Relaxed crystal structures

Na2Ca2N (R-3m), relaxed in optB86b-vdW:
{"group": "R-3m", "cell": {"a": 3.598, "c": 37.183}, "sites": [["N", "3a", 0, 0, 0], ["Ca", "6c", 0, 0, 0.3668], ["Na", "6c", 0, 0, 0.1237]]}

Na2Ca2N (R-3m), relaxed in optB86b-vdW:
{"group": "R-3m", "cell": {"a": 3.596, "c": 74.435}, "sites": [["Ca", "6c", 0, 0, 0.6918], ["N", "6c", 0, 0, 0.3756], ["Ca", "6c", 0, 0, 0.0586], ["Na", "6c", 0, 0, 0.4371], ["Na", "6c", 0, 0, 0.8125]]}
